Relaxed structures from a DFT study of interstitial H near the interface of amorphous HfO2 on amorphous Al2O3

They can include metastable forms and reference structures, such as a clean host or a free molecule. Learned potentials proposed many of the starting structures, and made any amorphous part.

A periodic cell (Al52HHf40O158, charge +1), relaxed in r2SCAN:
251
Lattice="11 0 0 0 11 0 0 0 23.3476" pbc="T T T"
O 0.799 4.517 0.102
Hf 0.017 6.55 0.238
Hf 1.245 9.585 0.411
Hf 4.792 2.293 0.485
O 9.75 2.991 0.535
O 3.9 5.486 0.51
O 6.938 7.193 0.64
Hf 8.18 1.796 0.789
Hf 4.608 10.019 0.885
O 9.758 7.95 1.227
Hf 7.966 8.876 1.156
O 4.402 7.831 1.343
O 1.361 7.711 1.366
O 8.462 10.924 1.465
O 1.23 1.861 1.598
O 7.504 4.956 1.587
O 4.224 0.939 1.819
Hf 5.431 5.835 1.898
O 2.866 9.909 1.899
O 5.083 3.715 1.995
O 6.201 9.748 1.997
O 10.256 5.535 2.054
Hf 0.11 3.722 2.155
O 0.528 10.012 2.333
O 6.918 1.717 2.533
Hf 2.352 0.732 2.862
O 1.688 4.382 3.035
Hf 2.927 8.009 2.963
Hf 10.739 8.277 3.056
O 8.43 9.061 3.208
Hf 8.498 5.246 3.313
O 3.941 6.329 3.348
Hf 7.404 10.927 3.428
O 9.592 3.422 3.511
O 6.673 6.47 3.493
Hf 5.386 2.729 3.78
O 1.348 7.191 3.849
O 3.589 1.813 4.099
O 9.443 6.945 4.16
O 7.164 3.981 4.349
O 3.446 9.182 4.439
O 9.015 0.619 4.47
O 1.272 0.968 4.499
Hf 2.562 5.237 4.607
O 4.527 4.302 4.651
Hf 7.489 7.954 4.746
O 10.798 9.124 4.923
O 6.516 9.846 4.93
Hf 8.48 2.553 5.122
O 6.535 1.592 5.164
Hf 10.786 0.056 5.467
O 1.943 3.55 5.584
Hf 5.67 5.64 5.696
O 5.684 7.659 5.745
O 7.696 6.128 5.843
Hf 4.643 9.383 5.994
O 4.219 0.358 6.11
O 9.958 4.998 6.064
O 1.23 6.006 6.087
Hf 10.478 7.174 6.065
Hf 2.644 1.678 6.153
O 10.304 2.102 6.223
O 8.648 8.556 6.243
O 3.732 6.058 6.375
O 1.434 0.012 6.814
O 4.37 2.861 7.037
O 8.049 3.16 6.976
Hf 0.586 4.115 6.995
Hf 5.69 1.284 7.224
O 0.887 8.22 7.285
O 9.907 10.615 7.365
O 7.745 0.81 7.541
Hf 8.382 5.104 7.505
Hf 7.902 9.826 7.533
O 6.207 5.05 7.552
Hf 2.471 6.962 7.701
O 3.636 8.74 7.738
O 5.857 10.135 7.692
O 1.599 2.426 7.84
O 9.637 6.842 7.866
Hf 9.436 1.787 8.118
O 10.052 3.808 8.434
O 1.486 5.291 8.406
Hf 0.637 9.946 8.357
O 3.86 0.806 8.676
Hf 4.888 4.026 8.71
O 6.021 2.347 8.977
O 4.096 5.903 9.3
O 8.359 9.217 9.32
O 10.973 0.802 9.371
Hf 4.261 9.919 9.385
Hf 2.206 1.66 9.633
O 8.341 5.475 9.553
O 3.162 3.517 9.708
O 2.114 10.344 9.737
O 2.18 7.313 9.891
Hf 9.422 7.324 9.851
O 10.968 8.692 9.902
O 8.857 2.176 10.017
O 5.769 8.44 9.977
Hf 2.145 5.229 10.299
O 5.814 10.92 10.427
Hf 9.564 4.053 10.531
O 0.759 3.773 10.559
O 5.588 3.97 10.818
Hf 5.593 1.859 10.913
Hf 4.533 7.129 10.866
O 10.519 6.046 11.002
Hf 7.23 9.591 11.04
O 3.618 8.94 11.207
Hf 10.168 0.843 11.307
O 3.701 1.497 11.261
Hf 1.504 8.889 11.343
O 8.361 7.863 11.475
O 1.266 1.439 11.594
O 8.218 0.261 11.758
O 3.184 5.961 11.995
O 6.128 6.484 12.02
O 10.149 2.696 12.137
O 8.229 4.424 12.058
Al 6.495 4.741 12.071
O 10.964 10.105 12.094
Al 0.856 3.172 12.231
Al 2.722 1.204 12.739
O 6.457 2.06 12.723
Al 10.724 6.275 12.767
O 1.095 7.452 12.82
Al 7.472 7.323 12.958
O 6.81 9.082 12.976
O 0.631 4.779 13.095
O 2.115 10.437 13.207
Al 8.101 1.303 13.34
O 2.235 2.916 13.354
O 9.045 6.338 13.559
Al 2.712 6.604 13.616
O 4.226 0.632 13.664
O 9.804 0.706 13.675
O 6.557 4.568 13.859
Al 0.326 10.648 13.86
Al 8.348 4.518 13.974
O 3.524 8.182 13.986
Al 5.612 1.517 14.213
O 8.612 2.784 14.306
Al 3.557 10.002 14.265
O 7.006 0.442 14.538
O 4.345 5.838 14.471
Al 1.515 4.087 14.667
O 6.728 7.294 14.722
Al 6.815 9.674 14.657
O 0.865 1.188 14.853
Al 10.214 2.101 14.897
Al 4.873 7.505 15
Al 5.352 4.579 15.124
O 1.923 5.841 15.071
O 10.816 9.62 15.208
O 10.828 3.794 15.336
O 5.157 9.482 15.3
O 5.211 2.768 15.409
O 8.221 9.148 15.598
O 8.409 5.181 15.78
Al 8.204 7.267 15.846
O 3.045 10.785 15.795
Al 2.173 1.334 16.026
O 2.395 3.189 15.975
O 9.975 7.053 16.184
O 9.667 1.189 16.313
Al 9.322 10.39 16.33
Al 10.241 5.165 16.422
Al 0.043 8.429 16.493
O 4.282 7.319 16.667
Al 2.271 6.262 16.802
O 5.837 4.863 16.867
Al 4.333 10.282 17.002
O 1.62 7.93 17.149
Al 5.503 2.369 17.176
Al 7.624 4.642 17.318
O 5.3 0.692 17.365
O 7.248 2.825 17.387
O 0.709 5.521 17.358
O 7.358 7.138 17.451
Al 8.534 1.637 17.552
O 10.336 9.668 17.632
O 8.015 10.963 17.576
O 2.435 1.548 17.742
Al 2.509 3.391 17.764
Al 5.612 7.589 17.776
O 9.569 4.348 17.913
O 3.172 5.168 17.892
O 5.508 9.302 18.028
O 2.971 10.08 18.251
O 4.372 3.14 18.397
Al 4.88 4.952 18.425
Al 6.862 10.243 18.649
Al 2.092 8.668 18.681
O 1.136 3.561 18.927
Al 0.121 5.077 19.028
O 9.186 2.006 19.127
O 7.615 5.113 19.064
O 5.323 6.552 19.137
Al 2.643 0.537 19.24
Al 8.033 6.959 19.216
Al 10.662 10.352 19.242
O 9.762 6.819 19.431
O 7.671 8.852 19.458
O 0.821 0.622 19.558
Al 8.813 3.807 19.558
O 0.663 8.971 19.694
O 3.051 7.919 19.927
O 6.71 0.429 20.044
O 1.104 6.231 20.028
Al 0.929 2.319 20.153
O 5.35 4.399 20.229
O 2.699 2.02 20.296
Al 3.949 3.222 20.401
O 9.417 10.715 20.413
Al 8.286 1.242 20.512
O 10.243 4.211 20.539
Al 10.975 7.533 20.453
O 3.723 10.702 20.633
O 7.824 2.992 20.808
Al 2.689 6.332 20.78
Al 5.79 6.052 20.894
O 7.309 6.971 20.955
O 2.994 4.581 21.136
Al 3.994 8.895 21.084
Al 5.337 0.324 21.228
Al 7.244 8.702 21.161
O 5.048 2.236 21.433
O 5.663 9.389 21.442
Al 6.392 3.468 21.604
O 4.421 6.971 21.632
O 0.47 2.43 21.884
H 2.79 0.144 22.052
O 10.961 7.995 22.165
Al 9.443 10.529 22.166
O 8.453 0.984 22.298
O 6.427 5.079 22.333
Al 10.36 3.871 22.353
O 2.057 6.46 22.518
O 8.264 9.253 22.488
O 9.41 5.472 22.758
O 3.206 8.931 22.754
Al 2.58 4.676 22.921
O 2.408 0.313 22.953
O 5.39 0.389 23.014
O 10.899 10.73 23.006
Al 1.537 1.847 23.172
O 2.973 2.949 23.235
Al 3.583 7.16 23.234
O 6.677 2.76 23.279
Al 7.743 5.718 23.321

A periodic cell (Al52HHf40O158, net moment 1 μB), relaxed in r2SCAN:
251
Lattice="11 0 0 0 11 0 0 0 23.3476" pbc="T T T"
Al 3.312 7.169 0.025
O 0.766 4.518 0.146
Hf 0.058 6.55 0.241
Hf 1.185 9.483 0.369
Hf 4.71 2.306 0.453
O 9.676 3.089 0.511
O 3.767 5.461 0.53
O 2.436 0.124 0.633
O 7.135 7.268 0.624
Hf 8.182 1.849 0.817
Hf 4.506 10.002 1
O 10.085 8.257 1.148
Hf 8.078 8.953 1.094
O 1.756 7.59 1.17
O 4.421 7.848 1.334
O 8.614 10.989 1.48
O 7.487 4.976 1.588
O 1.01 1.936 1.659
O 6.328 9.844 1.789
Hf 5.354 5.827 1.863
O 4.423 1.17 2.026
O 5.075 3.77 1.962
O 10.207 5.657 2.018
Hf 0.088 3.761 2.141
O 0.929 9.806 2.397
O 7.07 1.769 2.624
O 3.49 9.951 2.728
Hf 2.358 0.728 2.779
O 1.655 4.396 3.045
Hf 2.887 8.019 3.087
Hf 10.666 8.29 3.156
O 8.442 9.023 3.168
Hf 8.435 5.255 3.331
O 3.9 6.296 3.322
Hf 7.383 10.893 3.373
O 9.55 3.474 3.522
O 6.598 6.458 3.494
Hf 5.287 2.638 3.671
O 1.188 7.143 3.708
O 3.475 1.843 4.148
O 9.411 6.947 4.194
O 7.092 3.967 4.343
O 1.245 0.865 4.449
O 8.96 0.548 4.492
O 4.502 4.241 4.603
Hf 2.587 5.178 4.602
Hf 7.45 7.929 4.737
O 6.343 9.746 4.716
O 3.181 8.495 4.993
O 10.771 9.139 4.974
Hf 8.39 2.505 5.051
O 6.445 1.556 5.152
Hf 10.76 0.092 5.487
O 1.892 3.527 5.573
Hf 5.701 5.554 5.648
O 7.73 6.054 5.768
O 5.738 7.584 5.86
Hf 4.621 9.283 6.019
O 4.16 0.262 6.073
Hf 2.614 1.639 6.105
O 10.039 5.086 6.13
O 1.311 6.06 6.056
Hf 10.509 7.184 6.101
O 10.273 2.076 6.181
O 8.569 8.612 6.22
O 3.8 5.854 6.479
O 1.406 0.021 6.833
O 8.089 3.174 6.907
O 4.324 2.815 6.99
Hf 0.625 4.14 7.019
Hf 5.638 1.238 7.18
O 0.898 8.211 7.326
O 9.892 10.62 7.412
O 7.716 0.821 7.507
O 6.262 5.006 7.527
Hf 8.406 5.108 7.491
Hf 7.91 9.834 7.586
Hf 2.543 6.959 7.657
O 5.868 10.115 7.676
O 1.584 2.435 7.835
O 3.688 8.701 7.843
O 9.572 6.929 7.866
Hf 9.413 1.799 8.082
O 10.054 3.808 8.42
O 1.479 5.347 8.411
Hf 0.636 9.94 8.37
Hf 4.853 4.036 8.613
O 3.848 0.79 8.651
O 5.981 2.363 8.915
O 4.1 5.908 9.294
O 10.98 0.823 9.37
O 8.382 9.247 9.377
Hf 4.269 9.934 9.419
O 8.36 5.482 9.544
Hf 2.2 1.662 9.609
O 3.162 3.523 9.686
O 2.113 10.347 9.751
O 2.214 7.322 9.935
Hf 9.418 7.335 9.872
O 10.977 8.688 9.925
O 8.838 2.184 9.992
O 5.783 8.458 10.01
Hf 2.163 5.243 10.299
O 5.849 10.953 10.406
Hf 9.566 4.054 10.518
O 0.763 3.796 10.556
O 5.604 3.994 10.779
Hf 5.599 1.903 10.868
Hf 4.526 7.14 10.861
O 10.519 6.053 11.009
Hf 7.233 9.609 11.067
O 3.715 1.501 11.235
O 3.633 8.963 11.235
Hf 10.178 0.844 11.291
Hf 1.515 8.894 11.353
O 8.36 7.871 11.498
O 1.276 1.454 11.582
O 8.233 0.275 11.768
O 8.235 4.435 12.046
O 3.201 5.955 12.01
O 6.126 6.497 12.024
O 10.15 2.696 12.116
Al 6.501 4.753 12.05
O 10.969 10.119 12.103
Al 0.858 3.178 12.223
Al 2.736 1.217 12.717
O 6.464 2.087 12.693
Al 10.734 6.277 12.77
O 1.106 7.454 12.83
Al 7.468 7.329 12.976
O 6.815 9.095 13
O 0.626 4.775 13.1
O 2.121 10.461 13.204
Al 8.114 1.334 13.326
O 2.239 2.919 13.349
O 4.242 0.65 13.641
O 9.056 6.337 13.561
Al 2.733 6.617 13.625
O 9.808 0.726 13.689
O 6.566 4.593 13.847
Al 0.329 10.67 13.866
Al 8.356 4.543 13.968
O 3.532 8.203 13.996
Al 5.618 1.555 14.188
O 8.622 2.81 14.298
Al 3.568 10.024 14.251
O 7.011 0.481 14.527
O 4.357 5.872 14.487
Al 1.515 4.096 14.667
O 6.74 7.299 14.74
Al 6.825 9.717 14.665
O 0.863 1.206 14.869
Al 10.214 2.116 14.909
Al 4.886 7.537 15.019
Al 5.375 4.617 15.126
O 1.933 5.848 15.067
O 10.822 9.635 15.21
O 10.829 3.806 15.343
O 5.17 9.505 15.299
O 5.218 2.807 15.389
O 8.221 9.176 15.61
O 8.414 5.2 15.789
O 3.062 10.813 15.769
Al 8.202 7.295 15.878
Al 2.192 1.354 16.017
O 2.404 3.21 15.974
O 9.976 7.074 16.2
O 9.655 1.211 16.325
Al 9.322 10.412 16.345
Al 10.241 5.18 16.426
Al 0.051 8.449 16.5
O 4.303 7.356 16.686
Al 2.268 6.261 16.805
O 5.85 4.898 16.873
Al 4.349 10.304 16.985
O 1.622 7.925 17.149
Al 5.508 2.402 17.156
O 5.295 0.731 17.329
Al 7.635 4.663 17.327
O 0.72 5.507 17.347
O 7.249 2.851 17.363
O 7.361 7.177 17.481
Al 8.52 1.658 17.564
O 10.34 9.688 17.632
O 8.014 10.981 17.602
O 2.484 1.56 17.724
Al 2.532 3.399 17.77
Al 5.617 7.632 17.81
O 9.581 4.378 17.927
O 3.191 5.184 17.892
O 5.53 9.348 18.029
O 2.967 10.074 18.192
O 4.413 3.177 18.405
Al 4.905 4.993 18.444
Al 2.123 8.661 18.681
Al 6.877 10.262 18.696
O 1.16 3.551 18.938
Al 0.154 5.059 19.025
O 9.142 2.057 19.136
O 7.62 5.137 19.067
Al 2.686 0.522 19.212
O 5.322 6.593 19.173
Al 10.695 10.379 19.231
Al 8.019 6.984 19.263
O 0.86 0.643 19.53
O 9.742 6.88 19.494
O 7.67 8.877 19.504
Al 8.822 3.849 19.583
O 0.688 8.996 19.674
O 3.07 7.93 19.943
O 1.131 6.263 19.953
O 6.716 0.442 20.092
O 2.76 2.019 20.239
Al 0.993 2.314 20.19
O 5.369 4.449 20.265
Al 3.997 3.227 20.376
O 9.468 10.792 20.403
Al 8.279 1.289 20.538
O 10.269 4.247 20.54
Al 0.015 7.561 20.453
O 3.778 10.666 20.535
Al 2.701 6.319 20.776
O 7.849 3.053 20.865
Al 5.735 6.104 20.981
O 7.276 6.996 20.996
O 2.998 4.541 21.118
Al 3.986 8.896 21.148
Al 7.261 8.735 21.212
Al 5.296 0.325 21.259
O 5.08 2.252 21.409
O 5.671 9.396 21.522
Al 6.395 3.501 21.645
O 4.337 6.983 21.72
H 2.38 0.626 21.772
O 0.476 2.428 21.902
O 0.071 8.085 22.164
Al 9.553 10.64 22.151
O 8.485 1.023 22.317
Al 10.382 3.878 22.348
O 6.402 5.111 22.41
O 1.951 6.356 22.422
O 8.396 9.321 22.441
O 9.448 5.547 22.723
O 3.112 8.978 22.778
Al 2.52 4.572 22.897
O 0.081 10.953 22.927
O 5.144 0.404 23.037
O 2.848 2.81 23.232
Al 1.384 1.523 23.25
O 6.634 2.732 23.299
Al 7.783 5.738 23.335

A periodic cell (Al52HHf40O158, net moment 1 μB), relaxed in r2SCAN:
251
Lattice="11 0 0 0 11 0 0 0 23.3476" pbc="T T T"
Al 3.298 7.111 0.045
O 0.77 4.497 0.148
Hf 0.041 6.536 0.22
Hf 1.288 9.416 0.447
Hf 4.702 2.259 0.459
O 9.696 3.05 0.533
O 3.765 5.413 0.518
O 2.487 0.144 0.621
O 7.205 7.26 0.551
Hf 8.184 1.834 0.837
Hf 8.07 8.942 1.097
Hf 4.413 9.966 1.085
O 1.743 7.452 1.158
O 10.126 8.272 1.152
O 4.419 7.81 1.34
O 8.629 10.985 1.481
O 7.456 4.95 1.591
O 1.003 1.92 1.723
O 6.325 9.818 1.786
O 5.059 3.742 1.941
Hf 5.266 5.798 1.942
O 10.168 5.647 2.009
O 4.447 1.193 2.063
Hf 0.076 3.764 2.161
O 1.051 9.695 2.486
O 7.083 1.77 2.639
Hf 2.411 0.74 2.845
O 1.645 4.397 3.049
Hf 2.806 8.121 3.018
O 3.616 10.045 2.953
Hf 10.642 8.244 3.172
O 8.431 9.008 3.17
Hf 8.407 5.246 3.323
O 3.826 6.341 3.313
Hf 7.358 10.874 3.363
O 9.537 3.474 3.533
O 6.58 6.458 3.494
Hf 5.286 2.662 3.681
O 1.158 7.101 3.714
O 3.465 1.902 4.172
O 9.379 6.932 4.207
O 7.077 3.962 4.343
O 8.94 0.534 4.494
O 1.248 0.868 4.472
O 4.496 4.303 4.551
Hf 2.537 5.263 4.582
Hf 7.421 7.927 4.742
O 6.328 9.749 4.72
Hf 8.375 2.493 5.045
O 3.115 8.452 5.008
O 10.747 9.131 4.98
O 6.421 1.562 5.16
Hf 10.744 0.087 5.488
O 1.877 3.573 5.578
Hf 5.668 5.567 5.67
O 7.694 6.064 5.79
O 5.696 7.594 5.849
Hf 4.557 9.293 5.966
O 4.12 0.278 6.07
Hf 2.588 1.678 6.114
O 10.017 5.101 6.14
O 1.28 6.089 6.078
Hf 10.477 7.201 6.115
O 10.251 2.071 6.176
O 8.542 8.612 6.225
O 3.772 5.842 6.502
O 1.381 0.041 6.85
O 8.073 3.177 6.901
O 4.304 2.833 6.976
Hf 0.611 4.168 7.02
Hf 5.613 1.241 7.168
O 0.864 8.226 7.341
O 9.865 10.625 7.408
O 7.69 0.827 7.509
O 6.242 5.012 7.547
Hf 8.383 5.111 7.496
Hf 7.874 9.839 7.583
Hf 2.52 6.981 7.652
O 5.833 10.124 7.662
O 1.566 2.46 7.841
O 3.663 8.717 7.828
O 9.542 6.936 7.876
Hf 9.388 1.807 8.074
O 10.033 3.813 8.419
O 1.461 5.367 8.422
Hf 0.609 9.955 8.369
O 3.827 0.805 8.645
Hf 4.822 4.045 8.604
O 5.955 2.375 8.903
O 4.079 5.913 9.303
O 10.96 0.836 9.367
O 8.364 9.258 9.374
Hf 4.258 9.944 9.396
Hf 2.186 1.668 9.603
O 8.345 5.486 9.554
O 3.143 3.528 9.704
O 2.098 10.355 9.749
O 2.203 7.337 9.942
Hf 9.404 7.347 9.873
O 10.96 8.698 9.931
O 8.819 2.191 9.995
O 5.774 8.463 9.999
Hf 2.146 5.256 10.303
O 5.845 10.962 10.387
O 0.739 3.807 10.55
Hf 9.553 4.06 10.511
O 5.594 4 10.781
Hf 5.59 1.912 10.855
Hf 4.515 7.151 10.855
O 10.509 6.067 11.009
Hf 7.216 9.615 11.061
O 3.712 1.489 11.234
O 3.63 8.976 11.228
Hf 10.162 0.849 11.28
Hf 1.512 8.906 11.339
O 8.348 7.883 11.502
O 1.263 1.458 11.574
O 8.224 0.276 11.768
Al 6.494 4.764 12.044
O 3.195 5.972 12.015
O 6.115 6.506 12.025
O 10.138 2.693 12.122
O 8.229 4.445 12.051
O 10.959 10.129 12.096
Al 0.843 3.183 12.208
Al 2.722 1.225 12.704
O 6.454 2.082 12.688
Al 10.725 6.296 12.765
O 1.099 7.471 12.832
Al 7.455 7.338 12.973
O 6.795 9.102 13.001
O 0.615 4.789 13.085
O 2.118 10.457 13.193
Al 8.104 1.333 13.323
O 2.238 2.941 13.316
O 9.047 6.353 13.57
Al 2.722 6.645 13.616
O 4.207 0.677 13.678
O 9.789 0.713 13.7
O 6.56 4.602 13.844
Al 0.323 10.668 13.846
Al 8.35 4.543 13.958
O 3.538 8.216 14.005
Al 5.613 1.56 14.183
O 8.614 2.811 14.298
Al 3.554 10.03 14.257
O 7.002 0.484 14.528
O 4.351 5.883 14.509
Al 1.516 4.12 14.627
O 6.739 7.303 14.744
Al 6.831 9.72 14.665
O 0.873 1.217 14.81
Al 10.213 2.115 14.889
Al 4.891 7.544 15.023
Al 5.371 4.62 15.122
O 1.919 5.875 15.051
O 10.84 9.64 15.212
O 10.841 3.801 15.324
O 5.178 9.52 15.313
O 5.223 2.814 15.381
O 8.237 9.17 15.593
O 8.424 5.193 15.786
O 3.041 10.782 15.795
Al 2.217 1.374 15.929
O 2.435 3.239 15.912
Al 8.221 7.283 15.858
O 9.996 7.066 16.193
O 9.68 1.206 16.318
Al 9.348 10.406 16.321
Al 10.253 5.165 16.41
Al 0.069 8.444 16.495
O 4.325 7.391 16.698
Al 2.273 6.275 16.785
O 5.861 4.874 16.876
Al 4.387 10.288 16.977
Al 5.513 2.407 17.141
O 1.647 7.942 17.157
O 5.263 0.746 17.308
Al 7.649 4.638 17.321
O 0.739 5.492 17.323
O 7.259 2.831 17.364
O 7.391 7.159 17.476
O 2.41 1.602 17.637
Al 8.537 1.641 17.554
O 10.345 9.67 17.629
O 8.031 10.965 17.582
Al 2.514 3.441 17.709
Al 5.65 7.619 17.816
O 9.606 4.343 17.911
O 3.209 5.196 17.851
O 5.582 9.344 18.057
O 3.034 10.097 18.268
O 4.373 3.156 18.381
Al 4.903 4.968 18.434
Al 2.167 8.657 18.697
Al 6.969 10.203 18.715
O 1.204 3.564 18.937
Al 0.16 5.066 19.006
Al 2.561 0.599 19.06
O 9.171 2.019 19.126
O 7.656 5.104 19.064
O 5.349 6.557 19.162
Al 8.082 6.94 19.239
Al 10.69 10.351 19.23
O 9.815 6.783 19.445
O 0.809 0.67 19.484
O 7.805 8.841 19.493
Al 8.853 3.807 19.574
O 0.719 8.988 19.672
O 1.184 6.246 19.909
O 3.125 7.894 19.928
O 6.782 0.399 20.092
O 2.745 1.93 20.245
Al 0.968 2.349 20.203
O 5.378 4.389 20.231
Al 3.999 3.154 20.341
Al 0.055 7.523 20.427
O 9.513 10.768 20.441
O 10.323 4.164 20.53
Al 8.342 1.258 20.552
O 3.72 10.638 20.72
Al 2.734 6.257 20.754
O 7.877 3.012 20.853
Al 5.799 6.038 20.947
O 7.321 6.964 20.951
O 3.012 4.472 21.098
Al 4.078 8.709 21.196
Al 7.351 8.693 21.199
Al 5.424 0.27 21.305
H 3.15 0.01 21.409
O 5.108 2.169 21.352
O 5.728 9.362 21.371
Al 6.409 3.44 21.623
O 4.395 6.911 21.706
O 0.502 2.385 21.929
O 0.027 8.008 22.126
Al 9.628 10.628 22.2
O 8.546 1.015 22.332
Al 10.389 3.843 22.368
O 6.45 5.054 22.356
O 1.975 6.312 22.379
O 8.423 9.334 22.446
O 9.441 5.469 22.71
O 3.137 8.901 22.726
Al 2.518 4.527 22.884
O 0.186 10.945 22.944
O 5.132 0.327 23.048
O 2.841 2.758 23.219
Al 1.33 1.502 23.345
O 6.622 2.671 23.277
Al 7.782 5.685 23.343
